Crystal record: CuIn4AlTe8 (P-42m)

This crystal was built from AgIn4AlTe8 (P-42m; itself a constructed crystal) by replacing Ag by Cu.

Structure relaxed by r2SCAN in our DFT code. Also run on that structure: the hybrid HSE06 (VASP).

Computing times, on virtual CPUs of a shared AMD EPYC server
Method | k-points | One run
r2SCAN (our DFT code) | 4×4×2 | 1.7 min on 1 CPU
TPSS (VASP) | 4×4×2 | not given
mBEEF (VASP) | 4×4×2 | not given
HSE06 (VASP) | 2×2×1 | not given
HISS (our DFT code) | 2×2×1 | 83 s on 1 CPU
One run is the wall time to compute the 14-atom cell from scratch, at fixed geometry with those k-points, plus any analysis of its bands, orbitals and charges, which differs between methods.

Spin-orbit coupling is left out of the properties listed below, though the crystal holds Te. For the thermal conductivity, force constants were fitted to randomly displaced supercells, with k-meshes of their own, for the phonons' Boltzmann equation with three-phonon, four-phonon and isotope scattering. The crystal is perfect, ordered and at its 0 K volume, and conduction and scattering by electrons are left out. With r2SCAN or PBEsol, half of about 90 measured crystals came within a fifth and nine in ten within a factor of 2, not counting the softest and most anharmonic, for which no value is given. A random alloy can conduct several times less than an ordered one, and tens of times less if its masses differ widely. A learned potential lacks long-range dipole forces, and is typically 10 to 25% from DFT.

The crystal is tetragonal (P-42m). Its primitive cell in fractional coordinates:
a, b, c = 6.265, 6.265, 12.28 Å; α, β, γ = 90°, 90°, 90°
Al 0.5 0.5 0.5
Cu 0 0 0
In 0 0.5 0.2439
In 0.5 0 0.7561
In 0 0.5 0.7561
In 0.5 0 0.2439
Te 0.2416 0.2416 0.3923
Te 0.2416 0.7584 0.6077
Te 0.7584 0.7584 0.3923
Te 0.7584 0.2416 0.6077
Te 0.253 0.253 0.8933
Te 0.253 0.747 0.1067
Te 0.747 0.747 0.8933
Te 0.747 0.253 0.1067

Method | Band gap (eV) | Formation energy (eV/atom) | Volume per atom (Å³) | Mean lattice thermal conductivity at 300 K (W/(m K))
r2SCAN | 0.71 | −0.447 | 34.42 | 2.84
HSE06 | 1.16 | n/a | n/a | n/a

In r2SCAN the gap is direct; the valence edge is mainly Te p and Cu d; the conduction edge is mainly In s and Te p. Local-orbital optB88-vdW in the program CP2K disagrees on the band gap, giving 0.22 eV. PBEsol in our DFT code disagrees on the formation energy, giving −0.271 eV/atom.

At 0 K, r2SCAN finds no imaginary vibration at the zone centre.